Relaxed structures: Mo5B2P

In Mo5B2P, a fraction x of the P atoms was replaced by As. Every composition used one cell of 16 atoms with 2 of these sites, and the atoms and the lattice relaxed.

Mo5B2P (I4/mcm), relaxed in r2SCAN (our DFT code):
{"group": "I4/mcm", "cell": {"a": 5.974, "c": 11.083}, "sites": [["B", "8h", 0.1181, 0.3819, 0], ["Mo", "4c", 0, 0, 0], ["Mo", "16l", 0.1664, 0.3336, 0.3599], ["P", "4a", 0, 0, 0.25]]}

Mo5B2P (I4/mcm), relaxed in PBEsol (our DFT code):
{"group": "I4/mcm", "cell": {"a": 5.947, "c": 11.011}, "sites": [["B", "8h", 0.1191, 0.3809, 0], ["Mo", "4c", 0, 0, 0], ["Mo", "16l", 0.1659, 0.3341, 0.3594], ["P", "4a", 0, 0, 0.25]]}

Mo5B2P (I4/mcm), relaxed in SOGGA11 (VASP):
{"group": "I4/mcm", "cell": {"a": 6.002, "c": 11.1}, "sites": [["B", "8h", 0.1211, 0.3789, 0], ["Mo", "4c", 0, 0, 0], ["Mo", "16l", 0.1637, 0.3363, 0.3608], ["P", "4a", 0, 0, 0.25]]}

Mo5B2P (I4/mcm), relaxed in r2SCAN+SOC (our DFT code):
{"group": "I4/mcm", "cell": {"a": 5.974, "c": 11.083}, "sites": [["B", "8h", 0.1182, 0.3818, 0], ["Mo", "4c", 0, 0, 0], ["Mo", "16l", 0.1664, 0.3336, 0.36], ["P", "4a", 0, 0, 0.25]]}

Mo5B2P (I4/mcm), relaxed in HSE06 (our DFT code):
{"group": "I4/mcm", "cell": {"a": 5.931, "c": 11.065}, "sites": [["B", "8h", 0.1174, 0.3826, 0], ["Mo", "4c", 0, 0, 0], ["Mo", "16l", 0.1674, 0.3326, 0.3604], ["P", "4a", 0, 0, 0.25]]}

Mo10B4AsP (I422), relaxed in PBEsol (our DFT code):
{"group": "I422", "cell": {"a": 5.989, "c": 11.055}, "sites": [["As", "2a", 0, 0, 0], ["B", "8j", 0.1209, 0.3791, 0.75], ["Mo", "4e", 0, 0, 0.2503], ["Mo", "16k", 0.1604, 0.3324, 0.3891], ["P", "2b", 0, 0, 0.5]]}

Mo10B4AsP (I422), relaxed in SOGGA11 (VASP):
{"group": "I422", "cell": {"a": 6.072, "c": 11.062}, "sites": [["As", "2a", 0, 0, 0], ["B", "8j", 0.1278, 0.3722, 0.75], ["Mo", "4e", 0, 0, 0.2514], ["Mo", "16k", 0.1546, 0.3383, 0.3875], ["P", "2b", 0, 0, 0.5]]}

Mo10B4AsP (I422), relaxed in r2SCAN+SOC (our DFT code):
{"group": "I422", "cell": {"a": 6.013, "c": 11.142}, "sites": [["As", "2a", 0, 0, 0], ["B", "8j", 0.1196, 0.3804, 0.75], ["Mo", "4e", 0, 0, 0.2503], ["Mo", "16k", 0.1608, 0.3317, 0.3884], ["P", "2b", 0, 0, 0.5]]}

Mo10B4AsP (I422), relaxed in HSE06 (our DFT code):
{"group": "I422", "cell": {"a": 5.968, "c": 11.128}, "sites": [["As", "2a", 0, 0, 0], ["B", "8j", 0.1187, 0.3813, 0.75], ["Mo", "4e", 0, 0, 0.2501], ["Mo", "16k", 0.162, 0.3306, 0.388], ["P", "2b", 0, 0, 0.5]]}

Mo5B2As (I4/mcm), relaxed in PBEsol (our DFT code):
{"group": "I4/mcm", "cell": {"a": 6.033, "c": 11.093}, "sites": [["As", "4a", 0, 0, 0.25], ["B", "8h", 0.1239, 0.3761, 0], ["Mo", "4c", 0, 0, 0], ["Mo", "16l", 0.1611, 0.3389, 0.3626]]}

Mo5B2As (I4/mcm), relaxed in r2SCAN+SOC (our DFT code):
{"group": "I4/mcm", "cell": {"a": 6.054, "c": 11.202}, "sites": [["As", "4a", 0, 0, 0.25], ["B", "8h", 0.1222, 0.3778, 0], ["Mo", "4c", 0, 0, 0], ["Mo", "16l", 0.1619, 0.3381, 0.3634]]}

Mo5B2As (I4/mcm), relaxed in HSE06 (our DFT code):
{"group": "I4/mcm", "cell": {"a": 6.006, "c": 11.193}, "sites": [["As", "4a", 0, 0, 0.25], ["B", "8h", 0.1206, 0.3794, 0], ["Mo", "4c", 0, 0, 0], ["Mo", "16l", 0.1628, 0.3372, 0.3637]]}
